Relaxed structures: Cmcm TiSi2(010) on P6222 NbSi2(10-11)

3 cells of TiSi2(010) on 1 of NbSi2(10-11), with [10-1] along [1-210]; the film is strained by +3.5% and −4.5% in the plane and +0.3% along its normal. The learned potential PET-MAD placed the film on the substrate, for up to three pairs of terminations. DFT then relaxed up to 6 Å on each side of the interface, with the rest of the substrate held and the rest of the film rigid, and the same atoms of each slab alone.

The interface (12 Nb, 48 Si and 12 Ti atoms), relaxed in r2SCAN+rVV10:
72
Lattice="4.7846 0 0 -2.3923 7.7722 0 0 0 40.32" pbc="T T F"
Si 2.862 5.175 6.867
Si -1.157 7.456 6.983
Si 0.146 2.126 7.533
Nb 1.229 7.761 8.101
Si 1.091 5.229 8.312
Nb 2.43 3.026 8.606
Si 1.209 0.794 9.302
Nb -1.178 5.984 9.343
Si -0.002 3.65 9.734
Si 3.65 1.486 10.364
Si 1.271 6.721 10.468
Si 2.387 4.492 11.047
Nb 1.2 2.265 11.585
Si -1.255 7.42 11.589
Nb 0 5.208 12.166
Nb 3.588 0.395 12.75
Si 3.532 3.003 12.778
Si 2.392 5.91 13.279
Si 1.253 1.149 13.946
Si 1.253 3.705 13.891
Si 0 6.716 14.558
Si 3.532 1.853 15.056
Nb -1.195 4.458 15.081
Nb 2.391 7.422 15.671
Nb 1.199 2.596 16.25
Si 1.142 5.222 16.282
Si 2.403 0.331 16.817
Si 3.652 3.337 17.424
Si -1.141 5.915 17.362
Si 0.001 1.115 18.019
Si 1.147 4.102 18.538
Nb 1.166 6.671 18.705
Nb 2.427 1.851 19.195
Nb -1.276 4.784 19.626
Si -1.346 7.456 19.827
Si 0.096 2.589 20.118
Si 3.856 0.693 21.123
Si 1.946 3.615 21.359
Si -0.113 6.186 21.39
Ti 1.609 1.115 22.17
Ti 2.168 6.218 22.181
Ti -0.451 3.706 22.353
Si 0.675 2.382 24.236
Si 3.07 2.352 24.174
Si 0.772 4.984 24.219
Si 3.154 4.96 24.248
Si -1.672 7.55 24.223
Si 0.717 7.565 24.153
Ti 4.3 1.064 26.229
Ti 1.92 3.659 26.238
Ti -0.465 6.269 26.229
Si 1.918 1.073 26.806
Si -0.475 3.664 26.806
Si 1.918 6.255 26.806
Si 0.724 2.369 28.39
Si 3.116 4.96 28.39
Si 0.724 7.551 28.39
Ti 3.116 2.367 28.966
Ti 0.723 4.958 28.966
Ti -1.669 7.549 28.966
Si 1.924 1.077 30.975
Si 4.316 1.074 30.965
Si -0.468 3.667 30.975
Si 1.924 3.664 30.965
Si -0.468 6.255 30.965
Si 1.924 6.258 30.975
Ti 0.722 2.366 32.935
Ti 3.115 4.956 32.935
Ti 0.722 7.547 32.935
Si 3.115 2.365 33.554
Si 0.722 4.956 33.554
Si -1.67 7.546 33.554

The strained slab of Cmcm TiSi2(010) alone (24 Si and 12 Ti atoms), relaxed in r2SCAN+rVV10:
36
Lattice="4.7846 0 0 -2.3923 7.7722 0 0 0 25.6" pbc="T T F"
Si 4.315 1.122 6.961
Si 1.922 3.713 6.961
Si -0.47 6.304 6.961
Ti 1.922 1.122 7.448
Ti -0.47 3.713 7.448
Ti 1.922 6.303 7.448
Si 0.726 2.418 9.418
Si 3.119 2.418 9.416
Si 0.726 5.009 9.416
Si 3.118 5.008 9.418
Si -1.666 7.599 9.416
Si 0.726 7.599 9.418
Ti 4.314 1.123 11.421
Ti 1.922 3.713 11.421
Ti -0.47 6.304 11.421
Si 1.922 1.122 12.015
Si -0.471 3.713 12.015
Si 1.922 6.304 12.015
Si 0.728 2.418 13.598
Si 3.12 5.009 13.598
Si 0.728 7.599 13.598
Ti 3.12 2.416 14.175
Ti 0.727 5.007 14.175
Ti -1.665 7.598 14.175
Si 1.928 1.125 16.184
Si 4.32 1.123 16.174
Si -0.465 3.716 16.184
Si 1.928 3.713 16.174
Si -0.464 6.304 16.174
Si 1.928 6.307 16.184
Ti 0.726 2.415 18.144
Ti 3.119 5.005 18.144
Ti 0.726 7.596 18.144
Si 3.118 2.414 18.763
Si 0.726 5.005 18.763
Si -1.666 7.595 18.763

The interface (12 Nb, 48 Si and 12 Ti atoms), relaxed in r2SCAN+rVV10:
72
Lattice="4.7846 0 0 -2.3923 7.7722 0 0 0 40.32" pbc="T T F"
Si 2.862 5.175 6.992
Si -1.157 7.456 7.107
Si 0.146 2.126 7.657
Nb 1.229 7.761 8.225
Si 1.091 5.229 8.437
Nb 2.43 3.026 8.731
Si 1.209 0.794 9.426
Nb -1.178 5.984 9.467
Si -0.002 3.65 9.859
Si 3.65 1.486 10.488
Si 1.271 6.721 10.592
Si 2.387 4.492 11.171
Nb 1.2 2.265 11.709
Si -1.255 7.42 11.714
Nb 0 5.208 12.29
Nb 3.588 0.395 12.874
Si 3.532 3.003 12.902
Si 2.392 5.91 13.403
Si 1.253 3.705 14.015
Si 1.253 1.149 14.07
Si 0 6.716 14.682
Si 3.536 1.852 15.178
Nb -1.19 4.452 15.209
Nb 2.397 7.418 15.782
Nb 1.2 2.612 16.386
Si 1.15 5.221 16.41
Si 2.409 0.338 16.886
Si -1.109 5.883 17.481
Si 3.644 3.367 17.567
Si -0.035 1.161 18.138
Nb 1.223 6.69 18.745
Si 1.109 4.121 18.808
Nb 2.377 1.843 19.23
Si -1.158 7.356 19.529
Nb -1.344 4.793 19.871
Si 0.04 2.555 20.288
Si 0.516 7.767 21.252
Ti 0.711 5.097 21.746
Ti -1.882 7.751 21.884
Ti 2.963 2.578 22.015
Si 3.066 5.162 22.468
Si 0.579 2.553 22.659
Si -0.372 6.606 23.714
Si 4.015 1.108 23.879
Si 1.833 3.906 24.07
Ti 1.707 1.302 24.692
Ti -0.569 3.899 24.655
Ti 1.926 6.432 24.66
Si 3.001 2.575 26.635
Si 0.638 5.189 26.63
Si 0.624 7.762 26.632
Si 0.605 2.591 26.663
Si 3.034 5.175 26.658
Si -1.766 7.758 26.651
Ti 4.212 1.288 28.647
Ti 1.819 3.878 28.647
Ti -0.573 6.469 28.647
Si 1.82 1.288 29.27
Si -0.573 3.879 29.27
Si 1.82 6.47 29.27
Si 3.015 2.582 30.878
Si 0.623 5.173 30.878
Si -1.77 7.763 30.878
Ti 0.624 2.585 31.4
Ti 3.016 5.176 31.4
Ti 0.624 7.766 31.4
Si 1.824 1.295 33.431
Si 4.213 1.286 33.418
Si -0.568 3.885 33.431
Si 1.821 3.877 33.418
Si -0.571 6.468 33.418
Si 1.824 6.476 33.431

The strained slab of Cmcm TiSi2(010) alone (24 Si and 12 Ti atoms), relaxed in r2SCAN+rVV10:
36
Lattice="4.7846 0 0 -2.3923 7.7722 0 0 0 25.6" pbc="T T F"
Si 0.658 2.611 6.463
Ti 0.712 0.101 6.984
Ti 3.05 2.61 7.023
Ti 0.601 5.12 6.985
Si 3.096 0.02 7.445
Si 3.002 5.199 7.447
Si -0.376 1.437 8.873
Si 1.688 3.781 8.872
Si -0.539 6.497 9.007
Ti 1.956 1.276 9.72
Ti -0.643 3.943 9.72
Ti 1.853 6.496 9.676
Si 0.671 0.024 11.661
Si 3.066 0.017 11.685
Si 0.656 2.61 11.66
Si 3.049 2.61 11.684
Si 0.642 5.195 11.661
Si 3.032 5.202 11.685
Ti 4.245 1.314 13.683
Ti 1.853 3.905 13.683
Ti -0.54 6.496 13.683
Si 1.853 1.315 14.306
Si -0.539 3.905 14.306
Si 1.853 6.496 14.306
Si 0.656 0.017 15.914
Si 3.048 2.608 15.914
Si 0.656 5.199 15.914
Ti 3.05 0.021 16.436
Ti 0.657 2.611 16.436
Ti 3.05 5.202 16.436
Si 1.857 1.321 18.466
Si 4.247 1.312 18.454
Si -0.535 3.912 18.466
Si 1.855 3.903 18.454
Si -0.538 6.494 18.454
Si 1.857 6.503 18.466

The interface (12 Nb, 48 Si and 12 Ti atoms), relaxed in r2SCAN+rVV10:
72
Lattice="4.7846 0 0 -2.3923 7.7722 0 0 0 40.32" pbc="T T F"
Si 1.23 0.373 6.915
Si 0.001 2.428 7.312
Nb 3.591 0.05 7.915
Si 1.284 5.256 7.908
Nb 2.405 2.959 8.413
Nb -1.168 6.009 9.028
Si 1.143 0.805 9.225
Si 0.01 3.721 9.474
Si 3.644 1.5 10.155
Si 1.261 6.699 10.208
Si 2.412 4.503 10.78
Nb 1.192 2.276 11.351
Si -1.254 7.393 11.365
Nb 0 5.209 11.932
Nb 3.588 0.395 12.508
Si 3.532 3.003 12.535
Si 2.392 5.91 13.037
Si 1.253 3.705 13.649
Si 1.253 1.149 13.704
Si 0 6.716 14.316
Si 3.532 1.851 14.817
Nb -1.196 4.459 14.845
Nb 2.394 7.415 15.411
Nb 1.184 2.595 16.02
Si 1.151 5.191 16.031
Si 2.385 0.356 16.5
Si -1.119 5.905 17.143
Si 3.656 3.364 17.233
Si 0.009 1.136 17.843
Nb 1.225 6.676 18.199
Si 1.187 4.08 18.437
Nb 2.404 1.844 18.938
Si -1.113 7.334 19.439
Nb -1.179 4.809 19.576
Si -0.098 2.429 19.948
Si 1.2 5.909 20.529
Si 1.325 1.06 21.35
Ti 1.246 3.702 21.852
Ti 3.679 1.015 21.979
Ti -1.146 6.314 22.035
Si 3.642 3.669 22.452
Si 1.256 6.327 22.804
Si 2.302 2.269 23.838
Si -2.15 7.75 23.961
Si 0.009 4.926 24.122
Ti -0.019 2.414 24.744
Ti 2.423 4.937 24.729
Ti 0.142 7.546 24.79
Si 1.252 1.081 26.712
Si 3.646 1.088 26.732
Si 1.237 3.654 26.711
Si 3.625 3.663 26.731
Si -1.135 6.261 26.711
Si 1.261 6.255 26.747
Ti 2.445 2.372 28.729
Ti 0.053 4.962 28.729
Ti 2.445 7.553 28.729
Si 0.053 2.372 29.351
Si 2.446 4.963 29.351
Si 0.053 7.553 29.351
Si 3.641 1.075 30.96
Si 1.248 3.666 30.96
Si -1.144 6.256 30.96
Ti 1.25 1.078 31.482
Ti 3.642 3.669 31.482
Ti 1.25 6.26 31.482
Si 0.058 2.378 33.512
Si 2.447 2.37 33.5
Si 0.055 4.961 33.5
Si 2.45 4.969 33.512
Si 0.058 7.56 33.512
Si 2.447 7.551 33.5
